Relaxed structures: Cmcm ScGe(111) on Cmcm SnSe(010)

4 cells of ScGe(111) on 6 of SnSe(010), with [3-1-2] along [001]; the film is strained by −2.2% and −3.7% in the plane and +1.1% along its normal. The learned potential PET-MAD placed the film on the substrate, for up to three pairs of terminations. DFT then relaxed up to 6 Å on each side of the interface, with the rest of the substrate held and the rest of the film rigid, and the same atoms of each slab alone.

The interface (40 Ge, 40 Sc, 48 Se and 48 Sn atoms), relaxed in r2SCAN+rVV10:
176
Lattice="8.4568 0 0 0 12.7658 0 0 0 48" pbc="T T F"
Sn 0.921 4.089 6.544
Sn 5.149 4.089 6.544
Sn 0.921 8.344 6.544
Sn 5.149 8.344 6.544
Sn 0.921 12.599 6.544
Sn 5.149 12.599 6.544
Se 3.192 2.057 6.79
Se 7.42 2.057 6.79
Se 3.192 6.312 6.79
Se 7.42 6.312 6.79
Se 3.192 10.567 6.79
Se 7.42 10.567 6.79
Se 1.073 4.179 9.245
Se 5.301 4.179 9.245
Se 1.073 8.434 9.245
Se 5.301 8.434 9.245
Se 1.073 12.69 9.245
Se 5.301 12.69 9.245
Sn 3.019 1.94 9.493
Sn 7.248 1.94 9.493
Sn 3.019 6.195 9.493
Sn 7.248 6.195 9.493
Sn 3.019 10.45 9.493
Sn 7.248 10.45 9.493
Sn 1.057 2.128 12.481
Sn 5.285 2.128 12.481
Sn 1.057 6.383 12.481
Sn 5.285 6.383 12.481
Sn 1.057 10.638 12.481
Sn 5.285 10.638 12.481
Se 3.171 0 12.727
Se 7.4 0 12.727
Se 3.171 4.255 12.727
Se 7.4 4.255 12.727
Se 3.171 8.511 12.727
Se 7.4 8.511 12.727
Se 1.057 2.128 15.187
Se 5.285 2.128 15.187
Se 1.057 6.383 15.187
Se 5.285 6.383 15.187
Se 1.057 10.638 15.187
Se 5.285 10.638 15.187
Sn 3.171 0 15.433
Sn 7.4 0 15.433
Sn 3.171 4.255 15.433
Sn 7.4 4.255 15.433
Sn 3.171 8.511 15.433
Sn 7.4 8.511 15.433
Sn 1.057 0 18.35
Sn 5.285 0 18.35
Sn 1.057 4.255 18.35
Sn 5.285 4.255 18.35
Sn 1.057 8.511 18.35
Sn 5.285 8.511 18.35
Se 3.171 2.128 18.596
Se 7.4 2.128 18.596
Se 3.171 6.383 18.596
Se 7.4 6.383 18.596
Se 3.171 10.638 18.596
Se 7.4 10.638 18.596
Se 1.057 0 21.056
Se 5.285 0 21.056
Se 1.057 4.255 21.056
Se 5.285 4.255 21.056
Se 1.057 8.511 21.056
Se 5.285 8.511 21.056
Sn 3.171 2.128 21.302
Sn 7.4 2.128 21.302
Sn 3.171 6.383 21.302
Sn 7.4 6.383 21.302
Sn 3.171 10.638 21.302
Sn 7.4 10.638 21.302
Sn 4.68 2.181 24.228
Sn 0.491 6.432 24.195
Se 2.885 4.297 24.256
Sn 4.778 6.395 24.331
Se 7.115 8.519 24.282
Sn 0.482 10.685 24.323
Sn 0.595 2.172 24.424
Sn 4.755 10.68 24.352
Se 2.9 0.011 24.517
Se 7.107 0.093 24.525
Se 7.156 4.307 24.577
Se 2.887 8.582 24.68
Sn 2.714 4.402 27.141
Se 4.967 6.361 27.109
Se 0.784 6.542 27.119
Sn 6.965 8.536 27.131
Se 4.995 2.266 27.185
Se 0.664 10.634 27.174
Se 5.033 10.687 27.198
Sn 6.9 0.185 27.258
Se 0.784 2.127 27.269
Sn 6.955 4.302 27.34
Sn 2.624 8.613 27.357
Sn 2.817 12.706 27.364
Sc 4.44 9.201 29.824
Sc 0.213 12.306 29.842
Ge 2.676 4.721 29.919
Sc 0.236 5.973 29.86
Ge 6.92 7.97 29.873
Ge 2.683 11.146 29.922
Ge 6.892 1.514 29.992
Sc 4.459 2.713 29.955
Sc 0.893 2.718 30.549
Ge 6.935 3.944 30.552
Sc 5.139 5.957 30.589
Ge 2.726 7.141 30.574
Ge 6.944 10.326 30.645
Ge 2.706 0.743 30.661
Sc 0.923 9.152 30.682
Sc 5.135 12.312 30.698
Ge 0.916 0.39 32.529
Ge 5.166 3.595 32.54
Ge 0.934 6.777 32.514
Ge 5.151 9.96 32.52
Sc 6.968 1.628 32.704
Sc 2.752 4.814 32.665
Sc 6.981 8.015 32.665
Sc 2.742 11.208 32.68
Sc 3.541 1.558 33.283
Sc 7.771 4.75 33.252
Sc 3.542 7.928 33.25
Sc 7.771 11.121 33.269
Ge 1.126 2.767 33.367
Ge 5.371 5.971 33.378
Ge 1.146 9.152 33.41
Ge 5.365 12.335 33.42
Ge 7.773 2.438 35.2
Ge 3.545 5.63 35.2
Ge 7.773 8.821 35.2
Ge 3.545 12.012 35.2
Sc 1.157 0.481 35.324
Sc 5.385 3.672 35.324
Sc 1.157 6.864 35.324
Sc 5.385 10.055 35.324
Sc 6.181 0.397 35.95
Sc 1.953 3.588 35.95
Sc 6.181 6.78 35.95
Sc 1.953 9.971 35.95
Ge 3.791 1.631 36.074
Ge 8.02 4.822 36.074
Ge 3.791 8.014 36.074
Ge 8.02 11.205 36.074
Ge 1.976 1.272 37.867
Ge 6.204 4.463 37.867
Ge 1.976 7.655 37.867
Ge 6.204 10.846 37.867
Sc 8.04 2.506 38.002
Sc 3.811 5.697 38.002
Sc 8.04 8.889 38.002
Sc 3.811 12.08 38.002
Sc 4.609 2.428 38.626
Sc 0.381 5.619 38.626
Sc 4.609 8.81 38.626
Sc 0.381 12.002 38.626
Ge 6.425 0.456 38.702
Ge 2.196 3.648 38.702
Ge 6.425 6.839 38.702
Ge 2.196 10.031 38.702
Sc 2.235 1.3 40.625
Sc 6.464 4.491 40.625
Sc 2.235 7.683 40.625
Sc 6.464 10.874 40.625
Ge 4.69 0.172 40.681
Ge 0.462 3.364 40.681
Ge 4.69 6.555 40.681
Ge 0.462 9.746 40.681
Sc 7.213 1.288 41.18
Sc 2.984 4.479 41.18
Sc 7.213 7.67 41.18
Sc 2.984 10.862 41.18
Ge 4.741 2.505 41.501
Ge 0.512 5.697 41.501
Ge 4.741 8.888 41.501
Ge 0.512 12.08 41.501

The strained slab of Cmcm ScGe(111) alone (40 Ge and 40 Sc atoms), relaxed in r2SCAN+rVV10:
80
Lattice="8.4568 0 0 0 12.7658 0 0 0 25.6" pbc="T T F"
Ge 6.882 1.566 6.89
Ge 2.653 4.758 6.89
Ge 6.882 7.949 6.89
Ge 2.653 11.141 6.89
Sc 4.405 2.769 7.253
Sc 0.177 5.96 7.253
Sc 4.405 9.152 7.253
Sc 0.177 12.343 7.253
Ge 2.672 0.707 7.689
Ge 6.901 3.899 7.689
Ge 2.672 7.09 7.689
Ge 6.901 10.282 7.689
Sc 0.904 2.763 7.832
Sc 5.132 5.954 7.832
Sc 0.904 9.146 7.832
Sc 5.132 12.337 7.832
Ge 0.929 0.392 9.735
Ge 5.158 3.583 9.735
Ge 0.929 6.775 9.735
Ge 5.158 9.966 9.735
Sc 6.973 1.625 9.788
Sc 2.745 4.816 9.788
Sc 6.973 8.008 9.788
Sc 2.745 11.199 9.788
Sc 3.539 1.536 10.421
Sc 7.768 4.727 10.421
Sc 3.539 7.918 10.421
Sc 7.768 11.11 10.421
Ge 1.146 2.778 10.57
Ge 5.375 5.97 10.57
Ge 1.146 9.161 10.57
Ge 5.375 12.352 10.57
Ge 7.776 2.434 12.367
Ge 3.547 5.626 12.367
Ge 7.776 8.817 12.367
Ge 3.547 12.009 12.367
Sc 1.159 0.477 12.491
Sc 5.388 3.669 12.491
Sc 1.159 6.86 12.491
Sc 5.388 10.052 12.491
Sc 6.184 0.393 13.117
Sc 1.956 3.585 13.117
Sc 6.184 6.776 13.117
Sc 1.956 9.968 13.117
Ge 3.794 1.627 13.241
Ge 8.023 4.818 13.241
Ge 3.794 8.01 13.241
Ge 8.023 11.201 13.241
Ge 1.978 1.268 15.034
Ge 6.207 4.46 15.034
Ge 1.978 7.651 15.034
Ge 6.207 10.843 15.034
Sc 8.043 2.502 15.169
Sc 3.814 5.694 15.169
Sc 8.043 8.885 15.169
Sc 3.814 12.077 15.169
Sc 4.612 2.424 15.793
Sc 0.384 5.615 15.793
Sc 4.612 8.807 15.793
Sc 0.384 11.998 15.793
Ge 6.428 0.453 15.868
Ge 2.199 3.644 15.868
Ge 6.428 6.836 15.868
Ge 2.199 10.027 15.868
Ge 4.693 0.168 17.848
Sc 2.238 1.296 17.792
Ge 0.464 3.36 17.848
Sc 6.466 4.487 17.792
Ge 4.693 6.551 17.848
Sc 2.238 7.679 17.792
Ge 0.464 9.743 17.848
Sc 6.466 10.87 17.792
Sc 7.215 1.284 18.347
Sc 2.987 4.476 18.347
Sc 7.215 7.667 18.347
Sc 2.987 10.858 18.347
Ge 4.743 2.502 18.668
Ge 0.515 5.693 18.668
Ge 4.743 8.884 18.668
Ge 0.515 12.076 18.668
